Relaxed structures: CsCuC2

A uniaxial stress strained CsCuC2 along [110]. Positive strain is tensile. The atoms and the rest of the lattice relaxed, so that the only stress is the imposed one.

CsCuC2 (P42/mmc), relaxed in MS-B86bl (VASP):
{"group": "P4_2/mmc", "cell": {"a": 4.967, "c": 9.714}, "sites": [["C", "4k", 0.1264, 0.5, 0.5], ["Cs", "2e", 0, 0, 0.25], ["Cu", "2b", 0.5, 0.5, 0]]}

CsCuC2 (P42/mmc), -0.75% uniaxial strain along [110], relaxed in r2SCAN (our DFT code):
{"group": "Cccm", "cell": {"a": 6.887, "b": 6.989, "c": 9.302}, "sites": [["C", "8l", 0.1864, 0.3135, 0], ["Cs", "4a", 0, 0, 0.25], ["Cu", "4d", 0, 0.5, 0]]}

CsCuC2 (P42/mmc), -0.75% uniaxial strain along [110], relaxed in PBEsol (our DFT code):
{"group": "Cccm", "cell": {"a": 6.875, "b": 6.977, "c": 9.082}, "sites": [["C", "8l", 0.1859, 0.3139, 0], ["Cs", "4a", 0, 0, 0.25], ["Cu", "4d", 0, 0.5, 0]]}

CsCuC2 (P42/mmc), -0.75% uniaxial strain along [110], relaxed in MS-B86bl (VASP):
{"group": "Cccm", "cell": {"a": 6.972, "b": 7.074, "c": 9.715}, "sites": [["C", "8l", 0.1867, 0.3131, 0], ["Cs", "4a", 0, 0, 0.25], ["Cu", "4d", 0, 0.5, 0]]}

CsCuC2 (P42/mmc), +0.75% uniaxial strain along [110], relaxed in r2SCAN (our DFT code):
{"group": "Cccm", "cell": {"a": 6.888, "b": 6.991, "c": 9.3}, "sites": [["C", "8l", 0.1863, 0.3134, 0], ["Cs", "4a", 0, 0, 0.25], ["Cu", "4d", 0, 0.5, 0]]}

CsCuC2 (P42/mmc), +0.75% uniaxial strain along [110], relaxed in PBEsol (our DFT code):
{"group": "Cccm", "cell": {"a": 6.875, "b": 6.978, "c": 9.08}, "sites": [["C", "8l", 0.1859, 0.3139, 0], ["Cs", "4a", 0, 0, 0.25], ["Cu", "4d", 0, 0.5, 0]]}

CsCuC2 (P42/mmc), +0.75% uniaxial strain along [110], relaxed in MS-B86bl (VASP):
{"group": "Cccm", "cell": {"a": 6.973, "b": 7.078, "c": 9.713}, "sites": [["C", "8l", 0.1867, 0.3131, 0], ["Cs", "4a", 0, 0, 0.25], ["Cu", "4d", 0, 0.5, 0]]}

CsCuC2 (P42/mmc), +1.5% uniaxial strain along [110], relaxed in r2SCAN (our DFT code):
{"group": "Cccm", "cell": {"a": 6.837, "b": 7.043, "c": 9.301}, "sites": [["C", "8l", 0.1862, 0.3133, 0], ["Cs", "4a", 0, 0, 0.25], ["Cu", "4d", 0, 0.5, 0]]}

CsCuC2 (P42/mmc), +1.5% uniaxial strain along [110], relaxed in PBEsol (our DFT code):
{"group": "Cccm", "cell": {"a": 6.824, "b": 7.03, "c": 9.082}, "sites": [["C", "8l", 0.1858, 0.3138, 0], ["Cs", "4a", 0, 0, 0.25], ["Cu", "4d", 0, 0.5, 0]]}

CsCuC2 (P42/mmc), +1.5% uniaxial strain along [110], relaxed in MS-B86bl (VASP):
{"group": "Cccm", "cell": {"a": 6.92, "b": 7.13, "c": 9.71}, "sites": [["C", "8l", 0.1866, 0.313, 0], ["Cs", "4a", 0, 0, 0.25], ["Cu", "4d", 0, 0.5, 0]]}

CsCuC2 (P42/mmc), +1.5% uniaxial strain along [110], relaxed in r2SCAN+D3(BJ) (our DFT code):
{"group": "Cccm", "cell": {"a": 6.826, "b": 7.032, "c": 9.14}, "sites": [["C", "8l", 0.1861, 0.3133, 0], ["Cs", "4a", 0, 0, 0.25], ["Cu", "4d", 0, 0.5, 0]]}

CsCuC2 (P42/mmc), +1.5% uniaxial strain along [110], other dimensions held, relaxed in r2SCAN (our DFT code):
{"group": "Cccm", "cell": {"a": 6.939, "b": 7.043, "c": 9.301}, "sites": [["C", "8l", 0.1867, 0.3131, 0], ["Cs", "4a", 0, 0, 0.25], ["Cu", "4d", 0, 0.5, 0]]}

CsCuC2 (P42/mmc), +1.5% uniaxial strain along [110], other dimensions held, relaxed in PBEsol (our DFT code):
{"group": "Cccm", "cell": {"a": 6.927, "b": 7.03, "c": 9.08}, "sites": [["C", "8l", 0.1862, 0.3136, 0], ["Cs", "4a", 0, 0, 0.25], ["Cu", "4d", 0, 0.5, 0]]}

CsCuC2 (P42/mmc), +1.5% uniaxial strain along [110], other dimensions held, relaxed in MS-B86bl (VASP):
{"group": "Cccm", "cell": {"a": 7.025, "b": 7.13, "c": 9.715}, "sites": [["C", "8l", 0.1871, 0.3128, 0], ["Cs", "4a", 0, 0, 0.25], ["Cu", "4d", 0, 0.5, 0]]}
